Relaxed surfaces of ScAlCO (R-3m)

Miller indices refer to the conventional cell with roughly a = 3.3 Å, c = 30.1 Å. A slab's termination, or an adsorbate's site, needn't be the most stable one. Unless it was free, the lattice is the bulk crystal's, which may come from another functional.

A (01-12) slab (8 Al, 8 C, 8 O and 8 Sc atoms), relaxed in r2SCAN:
32
Lattice="3.2696 0 0 0 10.2024 0 0 0 26.1525" pbc="T T F"
Al 0 7.127 7.795
O 0 8.906 7.878
C 1.635 6.241 8.238
Sc 0 4.483 8.923
Sc 1.635 9.59 8.933
C 1.635 3.057 9.571
O 0 0.302 10.008
Al 0 2.106 10.305
Al 1.635 6.535 10.267
O 1.635 8.371 10.607
C 0 5.638 10.993
Sc 1.635 4.012 11.68
Sc 0 9.276 11.718
C 0 2.412 12.347
O 1.635 9.965 12.857
Al 0 6.009 12.981
Al 1.635 1.573 13.172
O 0 7.82 13.296
C 1.635 5.17 13.805
Sc 1.635 8.509 14.434
Sc 0 3.571 14.473
C 1.635 1.944 15.159
O 0 9.414 15.546
Al 1.635 5.477 15.847
Al 0 1.048 15.886
O 1.635 7.281 16.144
C 0 4.526 16.582
Sc 1.635 3.1 17.229
Sc 0 8.195 17.219
C 0 1.342 17.914
O 1.635 8.88 18.274
Al 1.635 0.456 18.357

A (01-15) slab (20 Al, 20 C, 20 O and 20 Sc atoms), relaxed in r2SCAN:
80
Lattice="6.5392 0 0 1.6348 11.0814 0 0 0 27.7098" pbc="T T F"
Sc 6.539 1.226 7.808
Al 1.632 7.518 8.29
Al 4.907 7.515 8.298
C 3.268 6.514 8.461
C 6.541 6.509 8.466
O 1.54 0.549 8.784
O 4.999 0.548 8.784
Sc 1.661 4.773 8.754
Sc 4.877 4.772 8.755
O 1.635 9.192 8.778
O 4.904 9.168 8.835
C 6.539 3.039 8.901
C 3.27 3.292 9.084
Al 1.765 2.129 9.617
Al 4.774 2.128 9.618
Sc 3.273 9.894 9.865
Sc 6.536 9.893 9.867
Al 3.267 6.459 10.535
Al 6.541 6.461 10.539
C 1.626 5.403 11.034
C 4.913 5.409 11.034
O 3.264 8.119 11.293
O 6.545 8.128 11.291
O 1.636 10.37 11.265
O 4.903 10.382 11.272
Sc 3.269 3.743 11.372
Sc 6.54 3.681 11.354
C 1.634 2.01 11.59
C 4.905 2.01 11.59
Al 3.269 0.924 12.093
Al 6.54 0.912 12.077
Sc 1.634 8.7 12.545
Sc 4.905 8.675 12.533
Al 1.627 5.317 13.079
Al 4.912 5.314 13.079
C 6.54 4.246 13.601
C 3.269 4.278 13.623
Sc 1.635 2.526 13.855
Sc 4.904 2.526 13.855
O 1.625 6.964 13.85
O 4.914 6.959 13.85
O 3.28 9.169 13.859
O 6.529 9.174 13.86
C 3.269 0.806 14.108
C 6.54 0.774 14.087
Al 3.277 10.816 14.631
Al 6.532 10.82 14.631
Sc 3.271 7.434 15.164
Sc 6.538 7.458 15.177
Al 3.269 4.14 15.633
Al 6.54 4.128 15.617
C 1.635 3.041 16.12
C 4.904 3.042 16.119
Sc 6.54 1.309 16.338
Sc 3.269 1.371 16.356
O 3.268 5.764 16.445
O 6.541 5.751 16.438
O 1.641 8.014 16.417
O 4.899 8.005 16.419
C 3.279 10.73 16.676
C 6.531 10.724 16.675
Al 1.638 9.674 17.174
Al 4.902 9.672 17.171
Sc 1.631 6.239 17.845
Sc 4.908 6.24 17.843
Al 1.504 2.923 18.093
Al 5.035 2.924 18.092
C 6.539 1.76 18.626
C 3.27 2.012 18.809
O 1.729 4.503 18.926
O 4.81 4.504 18.926
O 3.27 6.941 18.932
O 6.54 6.965 18.874
Sc 1.609 0.279 18.955
Sc 4.931 0.28 18.955
C 1.636 9.619 19.249
C 4.903 9.624 19.244
Al 3.273 8.615 19.42
Al 6.537 8.618 19.411
Sc 3.27 3.826 19.902

A (0 1 -1 11) slab (24 Al, 24 C, 24 O and 24 Sc atoms), relaxed in r2SCAN:
96
Lattice="6.5392 0 0 1.6348 14.4333 0 0 0 26.7019" pbc="T T F"
Sc 1.637 14.381 7.884
O 1.635 12.464 7.997
C 1.639 4.523 8.097
C 4.9 4.522 8.095
Al 6.54 3.422 8.237
O 4.905 11.824 8.181
Al 3.269 3.404 8.274
Sc 3.269 6.107 8.372
Sc 6.54 6.109 8.381
C 4.905 7.845 8.796
C 1.634 7.851 8.776
Al 3.275 8.849 8.94
Al 6.534 8.852 8.939
O 3.25 14.362 8.934
O 6.557 14.365 8.924
Sc 3.359 12.299 9.209
Sc 6.449 12.303 9.209
C 6.539 2.365 9.91
C 3.269 2.46 10.013
O 3.241 10.243 10.032
O 6.568 10.244 10.031
Al 1.679 1.236 10.146
Al 4.859 1.233 10.144
Sc 1.641 4.143 10.461
Sc 4.898 4.136 10.457
C 3.268 5.828 10.75
C 6.541 5.825 10.748
Al 1.635 7.004 10.655
Al 4.904 6.995 10.657
O 1.637 12.369 10.816
O 4.902 12.379 10.827
Sc 4.904 10.406 11.387
Sc 1.635 10.459 11.413
C 1.637 0.449 12.019
C 4.902 0.441 12.009
O 1.633 8.277 11.975
O 4.906 8.279 11.969
Al 1.637 13.662 12.074
Al 4.902 13.67 12.096
Sc 3.27 2.1 12.395
Sc 6.539 2.078 12.386
Al 3.273 4.988 12.619
Al 6.536 4.987 12.62
C 4.908 3.813 12.739
C 1.632 3.823 12.753
O 3.286 10.37 12.789
O 6.523 10.374 12.789
Sc 3.266 8.322 13.35
Sc 6.543 8.323 13.352
O 3.286 6.272 13.913
O 6.523 6.275 13.913
C 1.638 12.822 13.949
C 4.9 12.833 13.963
Al 3.273 11.658 14.082
Al 6.535 11.657 14.083
Sc 1.635 0.134 14.316
Sc 4.905 0.112 14.307
Al 1.633 2.984 14.628
Al 4.907 2.975 14.606
C 3.272 1.771 14.693
C 6.537 1.763 14.682
O 1.636 8.368 14.727
O 4.903 8.367 14.733
Sc 1.634 6.187 15.289
Sc 4.905 6.239 15.315
O 1.632 4.277 15.886
O 4.907 4.266 15.875
Al 1.635 9.641 16.046
Al 4.904 9.65 16.045
C 3.268 10.821 15.954
C 6.541 10.818 15.952
Sc 1.628 12.503 16.241
Sc 4.91 12.51 16.245
Al 3.315 0.979 16.558
Al 6.495 0.976 16.556
O 3.241 6.401 16.67
O 6.568 6.403 16.67
C 6.54 14.186 16.689
C 3.27 14.28 16.792
Sc 3.36 4.343 17.493
Sc 6.45 4.346 17.493
O 3.252 2.281 17.778
O 6.558 2.283 17.768
Al 3.275 7.794 17.763
Al 6.534 7.796 17.762
C 1.635 8.795 17.926
C 4.904 8.801 17.905
Sc 3.269 10.537 18.321
Sc 6.54 10.538 18.33
Al 6.54 13.242 18.428
O 4.904 4.822 18.521
Al 3.269 13.224 18.465
C 1.63 12.123 18.605
C 4.909 12.124 18.607
O 1.634 4.181 18.705
Sc 1.633 2.265 18.818
